Relaxed structures: F-43m CuBr(100) on P-3m1 SrMg2Bi2(0001)

6 cells of CuBr(100) on 5 of SrMg2Bi2(0001), with [011] along [1-100]; the film is strained by +4.5% and +0.5% in the plane and −4.1% along its normal. The learned potential PET-MAD placed the film on the substrate, for up to three pairs of terminations. DFT then relaxed up to 6 Å on each side of the interface, with the rest of the substrate held and the rest of the film rigid, and the same atoms of each slab alone.

The interface (30 Bi, 48 Br, 48 Cu, 30 Mg and 15 Sr atoms), relaxed in r2SCAN+rVV10:
171
Lattice="0 8.3066 0 -11.9895 -4.1533 0 0 0 57.6" pbc="T T F"
Mg -9.594 -2.765 7.241
Mg -7.196 1.388 7.241
Mg -2.4 1.388 7.241
Mg -4.798 5.541 7.241
Mg -0.003 5.541 7.241
Bi -7.194 -1.383 7.813
Bi -9.592 2.771 7.813
Bi -4.796 2.771 7.813
Bi 0 2.771 7.813
Bi -2.398 6.924 7.813
Sr -11.986 -4.151 9.942
Sr -9.588 0.002 9.942
Sr -4.792 0.002 9.942
Sr -7.19 4.156 9.942
Sr -2.394 4.156 9.942
Bi -9.592 -2.769 11.972
Bi -7.194 1.384 11.972
Bi -2.398 1.384 11.972
Bi -4.796 5.538 11.972
Bi 0 5.538 11.972
Mg -7.194 -1.384 12.932
Mg -9.592 2.769 12.932
Mg -4.796 2.769 12.932
Mg 0 2.769 12.932
Mg -2.398 6.922 12.932
Mg -9.592 -2.769 14.922
Mg -7.194 1.384 14.922
Mg -2.398 1.384 14.922
Mg -4.796 5.538 14.922
Mg 0 5.538 14.922
Bi -7.194 -1.384 15.883
Bi -9.592 2.769 15.883
Bi -4.796 2.769 15.883
Bi 0 2.769 15.883
Bi -2.398 6.922 15.883
Sr -9.592 0 17.897
Sr -4.796 0 17.897
Sr 0 0 17.897
Sr -7.194 4.153 17.897
Sr -2.398 4.153 17.897
Bi -9.592 -2.769 19.91
Bi -7.194 1.384 19.91
Bi -2.398 1.384 19.91
Bi -4.796 5.538 19.91
Bi 0 5.538 19.91
Mg -7.194 -1.384 20.871
Mg -9.592 2.769 20.871
Mg -4.796 2.769 20.871
Mg 0 2.769 20.871
Mg -2.398 6.922 20.871
Mg -9.592 -2.769 22.861
Mg -7.194 1.384 22.861
Mg -2.398 1.384 22.861
Mg -4.796 5.538 22.861
Mg 0 5.538 22.861
Bi -7.194 -1.384 23.822
Bi -9.592 2.769 23.822
Bi -4.796 2.769 23.822
Bi 0 2.769 23.822
Bi -2.398 6.922 23.822
Sr -4.796 0.005 25.718
Sr -9.524 0 25.835
Sr -0.068 0.001 25.834
Sr -7.15 4.151 25.874
Sr -2.444 4.151 25.875
Bi -9.679 -2.811 27.864
Bi -11.902 1.345 27.862
Bi -7.082 1.365 27.91
Bi -2.509 1.366 27.911
Bi -4.798 5.657 27.9
Cu -4.797 -0.012 28.814
Mg -7.297 -1.372 28.91
Mg -9.474 2.71 28.887
Mg -0.115 2.711 28.881
Mg -4.795 2.893 28.93
Mg -2.298 6.934 28.902
Cu -9.338 -2.974 30.404
Cu -0.242 5.345 30.402
Br -4.783 -0.252 31.363
Br -4.783 3.597 31.429
Br -8.365 -1.023 31.501
Br -8.884 3.127 31.471
Br -0.675 3.136 31.47
Br -1.196 7.301 31.504
Cu -10.487 -1.521 32.455
Cu -11.063 2.641 32.46
Cu -2.847 3.141 32.749
Cu -6.704 3.104 32.758
Cu -6.069 -1.085 33.186
Cu -3.427 -1.053 33.155
Br -10.785 -3.37 33.998
Br -10.765 0.785 33.997
Br -6.889 1.144 34.139
Br -2.669 1.173 34.135
Br -6.805 5.168 34.159
Br -2.758 5.188 34.162
Cu -4.771 0.407 34.936
Cu -8.916 0.982 35.542
Cu -0.648 0.981 35.541
Cu -8.883 5.137 35.492
Cu -4.784 5.092 35.545
Cu -0.678 5.134 35.49
Br -8.774 -1.103 36.799
Br -4.778 -1.103 36.799
Br -8.774 3.05 36.799
Br -4.778 3.05 36.799
Br -0.781 3.05 36.799
Br -0.781 7.204 36.799
Cu -10.773 -1.103 38.2
Cu -6.776 -1.103 38.2
Cu -10.773 3.05 38.2
Cu -6.776 3.05 38.2
Cu -2.78 3.05 38.2
Cu -2.78 7.204 38.2
Br -10.773 -3.18 39.495
Br -10.773 0.974 39.495
Br -6.776 0.974 39.495
Br -2.78 0.974 39.495
Br -6.776 5.127 39.495
Br -2.78 5.127 39.495
Cu -8.774 0.974 40.896
Cu -4.778 0.974 40.896
Cu -0.781 0.974 40.896
Cu -8.774 5.127 40.896
Cu -4.778 5.127 40.896
Cu -0.781 5.127 40.896
Br -8.774 -1.103 42.191
Br -4.778 -1.103 42.191
Br -8.774 3.05 42.191
Br -4.778 3.05 42.191
Br -0.781 3.05 42.191
Br -0.781 7.204 42.191
Cu -10.773 -1.103 43.592
Cu -6.776 -1.103 43.592
Cu -10.773 3.05 43.592
Cu -6.776 3.05 43.592
Cu -2.78 3.05 43.592
Cu -2.78 7.204 43.592
Br -10.773 -3.18 44.887
Br -10.773 0.974 44.887
Br -6.776 0.974 44.887
Br -2.78 0.974 44.887
Br -6.776 5.127 44.887
Br -2.78 5.127 44.887
Cu -8.774 0.974 46.288
Cu -4.778 0.974 46.288
Cu -0.781 0.974 46.288
Cu -8.774 5.127 46.288
Cu -4.778 5.127 46.288
Cu -0.781 5.127 46.288
Br -8.785 -1.106 47.565
Br -4.787 -1.1 47.566
Br -4.789 3.048 47.565
Br -8.784 3.053 47.566
Br -0.791 3.053 47.566
Br -0.792 7.201 47.565
Cu -10.792 -1.116 49.11
Cu -6.798 -1.085 49.106
Cu -6.796 3.038 49.11
Cu -10.795 3.069 49.106
Cu -2.802 3.069 49.106
Cu -2.799 7.191 49.11
Cu -8.751 0.962 49.862
Cu -0.758 0.962 49.862
Cu -4.755 5.115 49.862
Br -10.529 -3.178 50.375
Br -10.974 0.976 50.352
Br -6.532 0.976 50.375
Br -2.981 0.976 50.352
Br -6.978 5.13 50.352
Br -2.536 5.129 50.375

The strained slab of F-43m CuBr(100) alone (48 Br and 48 Cu atoms), relaxed in r2SCAN+rVV10:
96
Lattice="0 8.3066 0 -11.9895 -4.1533 0 0 0 33.6" pbc="T T F"
Br -8.688 -0.857 7.201
Br -0.834 7.355 7.239
Br -4.782 -0.923 7.3
Br -0.633 2.858 7.317
Br -8.826 3.001 7.367
Br -4.712 3.043 7.38
Cu -0.777 5.111 7.636
Cu -8.223 5.225 7.629
Cu -5.513 5.204 7.559
Cu -10.459 -1.651 8.546
Cu -10.951 2.624 8.643
Cu -2.598 3.323 8.635
Cu -6.771 -1.254 8.737
Cu -6.787 3.314 8.677
Cu -2.798 7.285 8.707
Br -6.761 1.013 10.008
Br -2.783 1.082 10.036
Br -10.831 -3.43 10.071
Br -10.716 0.738 10.091
Br -2.752 5.24 10.129
Br -6.803 5.175 10.33
Cu -4.782 0.956 11.419
Cu -8.695 0.992 11.462
Cu -0.85 0.982 11.485
Cu -0.683 5.137 11.498
Cu -8.978 5.143 11.573
Cu -4.676 5.115 11.595
Br -8.772 -1.104 12.802
Br -4.775 -1.104 12.802
Br -8.772 3.049 12.802
Br -4.775 3.049 12.802
Br -0.779 3.049 12.802
Br -0.779 7.202 12.802
Cu -10.77 -1.104 14.203
Cu -6.774 -1.104 14.203
Cu -10.77 3.049 14.203
Cu -6.774 3.049 14.203
Cu -2.777 3.049 14.203
Cu -2.777 7.202 14.203
Br -10.77 -3.181 15.498
Br -10.77 0.972 15.498
Br -6.774 0.972 15.498
Br -2.777 0.972 15.498
Br -6.774 5.126 15.498
Br -2.777 5.126 15.498
Cu -8.772 0.972 16.899
Cu -4.776 0.972 16.899
Cu -0.779 0.972 16.899
Cu -8.772 5.126 16.899
Cu -4.776 5.126 16.899
Cu -0.779 5.126 16.899
Br -8.772 -1.104 18.194
Br -4.775 -1.104 18.194
Br -8.772 3.049 18.194
Br -4.775 3.049 18.194
Br -0.779 3.049 18.194
Br -0.779 7.202 18.194
Cu -10.77 -1.104 19.595
Cu -6.774 -1.104 19.595
Cu -10.77 3.049 19.595
Cu -6.774 3.049 19.595
Cu -2.777 3.049 19.595
Cu -2.777 7.202 19.595
Br -10.77 -3.181 20.889
Br -10.77 0.972 20.889
Br -6.774 0.972 20.889
Br -2.777 0.972 20.889
Br -6.774 5.126 20.889
Br -2.777 5.126 20.889
Cu -8.772 0.972 22.291
Cu -4.776 0.972 22.291
Cu -0.779 0.972 22.291
Cu -8.772 5.126 22.291
Cu -4.776 5.126 22.291
Cu -0.779 5.126 22.291
Br -8.783 -1.107 23.568
Br -4.785 -1.102 23.569
Br -4.786 3.046 23.568
Br -8.781 3.052 23.569
Br -0.788 3.052 23.569
Br -0.79 7.199 23.568
Cu -10.79 -1.117 25.112
Cu -6.796 -1.086 25.109
Cu -6.793 3.036 25.112
Cu -10.792 3.067 25.109
Cu -2.799 3.067 25.109
Cu -2.797 7.19 25.112
Cu -8.749 0.961 25.865
Cu -0.756 0.961 25.865
Cu -4.752 5.114 25.865
Br -10.526 -3.179 26.378
Br -10.972 0.975 26.355
Br -6.53 0.974 26.378
Br -2.978 0.975 26.355
Br -6.975 5.128 26.355
Br -2.533 5.128 26.378

The interface (30 Bi, 48 Br, 48 Cu, 30 Mg and 15 Sr atoms), relaxed in r2SCAN+rVV10:
171
Lattice="0 8.3066 0 -11.9895 -4.1533 0 0 0 60.48" pbc="T T F"
Mg -9.594 -2.765 7.654
Mg -7.196 1.388 7.654
Mg -2.4 1.388 7.654
Mg -4.798 5.541 7.654
Mg -0.003 5.541 7.654
Bi -7.194 -1.383 8.225
Bi -9.592 2.771 8.225
Bi -4.796 2.771 8.225
Bi 0 2.771 8.225
Bi -2.398 6.924 8.225
Sr -11.986 -4.151 10.354
Sr -9.588 0.002 10.354
Sr -4.792 0.002 10.354
Sr -7.19 4.156 10.354
Sr -2.394 4.156 10.354
Bi -9.592 -2.769 12.384
Bi -7.194 1.384 12.384
Bi -2.398 1.384 12.384
Bi -4.796 5.538 12.384
Bi 0 5.538 12.384
Mg -7.194 -1.384 13.344
Mg -9.592 2.769 13.344
Mg -4.796 2.769 13.344
Mg 0 2.769 13.344
Mg -2.398 6.922 13.344
Mg -9.592 -2.769 15.334
Mg -7.194 1.384 15.334
Mg -2.398 1.384 15.334
Mg -4.796 5.538 15.334
Mg 0 5.538 15.334
Bi -7.194 -1.384 16.295
Bi -9.592 2.769 16.295
Bi -4.796 2.769 16.295
Bi 0 2.769 16.295
Bi -2.398 6.922 16.295
Sr -9.592 0 18.309
Sr -4.796 0 18.309
Sr 0 0 18.309
Sr -7.194 4.153 18.309
Sr -2.398 4.153 18.309
Bi -9.592 -2.769 20.323
Bi -7.194 1.384 20.323
Bi -2.398 1.384 20.323
Bi -4.796 5.538 20.323
Bi 0 5.538 20.323
Mg -7.194 -1.384 21.283
Mg -9.592 2.769 21.283
Mg -4.796 2.769 21.283
Mg 0 2.769 21.283
Mg -2.398 6.922 21.283
Mg -9.592 -2.769 23.273
Mg -7.194 1.384 23.273
Mg -2.398 1.384 23.273
Mg -4.796 5.538 23.273
Mg 0 5.538 23.273
Bi -7.194 -1.384 24.234
Bi -9.592 2.769 24.234
Bi -4.796 2.769 24.234
Bi 0 2.769 24.234
Bi -2.398 6.922 24.234
Sr -4.798 0.015 26.169
Sr -2.394 4.171 26.247
Sr -0.002 8.285 26.181
Sr -9.555 0.01 26.292
Sr -7.221 4.147 26.268
Bi -4.855 5.607 28.148
Bi -9.682 -2.785 28.33
Bi -11.954 1.413 28.298
Bi -7.037 1.449 28.419
Bi -2.392 1.195 28.57
Mg -7.287 -1.388 29.275
Cu -4.762 0.048 29.349
Mg -0.017 2.835 29.27
Cu -0.091 -0.031 29.371
Mg -9.486 2.744 29.368
Mg -4.628 2.984 29.425
Mg -2.451 6.567 29.426
Br -2.829 4.355 31.262
Br -6.014 -0.987 31.462
Br -10.788 3.374 31.496
Cu -1.423 3.799 33.217
Cu -7.103 -0.418 33.508
Cu -3.949 3.838 33.508
Br -4.548 1.594 33.608
Br -0.56 1.644 33.583
Br -8.58 -2.498 33.702
Br -8.486 1.592 33.685
Cu -9.911 3.727 33.715
Br -0.602 5.896 33.961
Br -4.462 5.999 34.194
Cu -2.549 2.098 34.903
Cu -10.633 -2.497 35.052
Cu -10.467 1.636 35.073
Cu -6.476 1.599 35.065
Cu -6.665 5.883 35.127
Cu -2.421 6.06 35.518
Br -10.527 -0.434 36.47
Br -2.524 -0.054 36.529
Br -6.543 3.717 36.46
Br -10.519 3.759 36.488
Br -6.543 -0.36 36.557
Br -2.527 3.831 36.594
Cu -8.529 -0.35 37.912
Cu -4.532 -0.35 37.912
Cu -8.529 3.803 37.912
Cu -4.532 3.803 37.912
Cu -0.536 3.803 37.912
Cu -0.536 7.957 37.912
Br -8.529 -2.426 39.207
Br -8.529 1.727 39.207
Br -4.532 1.727 39.207
Br -0.536 1.727 39.207
Br -4.532 5.88 39.207
Br -0.536 5.88 39.207
Cu -10.527 -2.426 40.608
Cu -10.527 1.727 40.608
Cu -6.53 1.727 40.608
Cu -2.534 1.727 40.608
Cu -6.53 5.88 40.608
Cu -2.534 5.88 40.608
Br -10.527 -0.35 41.902
Br -6.53 -0.35 41.902
Br -2.534 -0.35 41.902
Br -10.527 3.804 41.902
Br -6.53 3.804 41.902
Br -2.534 3.804 41.902
Cu -8.529 -0.35 43.304
Cu -4.532 -0.35 43.304
Cu -8.529 3.803 43.304
Cu -4.532 3.803 43.304
Cu -0.536 3.803 43.304
Cu -0.536 7.957 43.304
Br -8.529 -2.426 44.598
Br -8.529 1.727 44.598
Br -4.532 1.727 44.598
Br -0.536 1.727 44.598
Br -4.532 5.88 44.598
Br -0.536 5.88 44.598
Cu -10.527 -2.426 45.999
Cu -10.527 1.727 45.999
Cu -6.53 1.727 45.999
Cu -2.534 1.727 45.999
Cu -6.53 5.88 45.999
Cu -2.534 5.88 45.999
Br -10.527 -0.35 47.294
Br -6.53 -0.35 47.294
Br -2.534 -0.35 47.294
Br -10.527 3.804 47.294
Br -6.53 3.804 47.294
Br -2.534 3.804 47.294
Cu -4.509 -0.351 48.74
Cu -8.549 -0.345 48.733
Cu -8.505 3.802 48.74
Cu -4.553 3.809 48.733
Cu -0.512 3.802 48.74
Cu -0.556 7.962 48.733
Br -8.54 -2.421 49.988
Br -8.536 1.726 49.996
Br -4.543 1.732 49.988
Br -0.543 1.726 49.996
Br -4.539 5.88 49.996
Br -0.546 5.885 49.988
Cu -10.528 -1.62 51.086
Cu -10.536 0.917 51.082
Cu -2.543 0.917 51.082
Cu -6.532 2.533 51.086
Cu -6.54 5.07 51.082
Cu -2.535 6.686 51.086
Br -10.568 -0.352 53.01
Br -2.575 -0.352 53.01
Br -6.571 3.802 53.01

The strained slab of F-43m CuBr(100) alone (48 Br and 48 Cu atoms), relaxed in r2SCAN+rVV10:
96
Lattice="0 8.3066 0 -11.9895 -4.1533 0 0 0 35.84" pbc="T T F"
Br -6.543 -0.189 6.888
Br -10.518 3.975 6.882
Br -2.529 3.998 6.898
Cu -5.33 -1.042 8.632
Cu -7.786 -0.827 8.743
Cu -11.754 3.234 8.681
Cu -1.298 3.225 8.687
Cu -9.283 3.265 8.7
Cu -3.767 3.267 8.71
Br -8.67 -2.71 9.797
Br -4.65 1.404 9.775
Br -0.395 1.414 9.81
Br -8.37 1.452 9.825
Br -4.387 5.554 9.844
Br -0.663 5.572 9.805
Cu -6.541 -2.172 10.746
Cu -10.521 1.998 10.734
Cu -2.537 1.991 10.734
Cu -10.524 -2.377 11.419
Cu -6.45 1.773 11.412
Cu -2.492 5.931 11.44
Br -6.522 -0.431 12.468
Br -10.519 -0.256 12.454
Br -2.527 -0.25 12.457
Br -10.52 3.723 12.47
Br -2.526 3.718 12.469
Br -6.526 3.892 12.455
Cu -8.521 -0.408 13.853
Cu -4.525 -0.408 13.853
Cu -8.521 3.745 13.853
Cu -4.525 3.746 13.853
Cu -0.528 3.745 13.853
Cu -0.528 7.899 13.853
Br -8.521 -2.484 15.148
Br -8.521 1.669 15.148
Br -4.525 1.669 15.148
Br -0.528 1.669 15.148
Br -4.525 5.822 15.148
Br -0.528 5.822 15.148
Cu -10.52 -2.484 16.549
Cu -10.52 1.669 16.549
Cu -6.523 1.669 16.549
Cu -2.527 1.669 16.549
Cu -6.523 5.822 16.549
Cu -2.527 5.822 16.549
Br -10.52 -0.408 17.844
Br -6.523 -0.408 17.844
Br -2.527 -0.408 17.844
Br -10.52 3.746 17.844
Br -6.523 3.746 17.844
Br -2.527 3.746 17.844
Cu -8.521 -0.408 19.245
Cu -4.525 -0.408 19.245
Cu -8.521 3.745 19.245
Cu -4.525 3.746 19.245
Cu -0.528 3.745 19.245
Cu -0.528 7.899 19.245
Br -8.521 -2.484 20.54
Br -8.521 1.669 20.54
Br -4.525 1.669 20.54
Br -0.528 1.669 20.54
Br -4.525 5.822 20.54
Br -0.528 5.822 20.54
Cu -10.52 -2.484 21.941
Cu -10.52 1.669 21.941
Cu -6.523 1.669 21.941
Cu -2.527 1.669 21.941
Cu -6.523 5.822 21.941
Cu -2.527 5.822 21.941
Br -10.52 -0.408 23.236
Br -6.523 -0.408 23.236
Br -2.527 -0.408 23.236
Br -10.52 3.746 23.236
Br -6.523 3.746 23.236
Br -2.527 3.746 23.236
Cu -8.542 -0.403 24.675
Cu -4.502 -0.409 24.681
Cu -8.498 3.744 24.681
Cu -0.505 3.744 24.681
Cu -4.545 3.751 24.675
Cu -0.549 7.904 24.675
Br -8.532 -2.479 25.93
Br -8.529 1.668 25.937
Br -4.536 1.674 25.93
Br -0.536 1.668 25.937
Br -4.532 5.822 25.937
Br -0.539 5.827 25.93
Cu -10.521 -1.678 27.028
Cu -10.529 0.859 27.024
Cu -2.536 0.859 27.024
Cu -6.525 2.475 27.028
Cu -6.532 5.013 27.024
Cu -2.528 6.628 27.028
Br -10.561 -0.41 28.951
Br -2.568 -0.41 28.951
Br -6.564 3.744 28.951
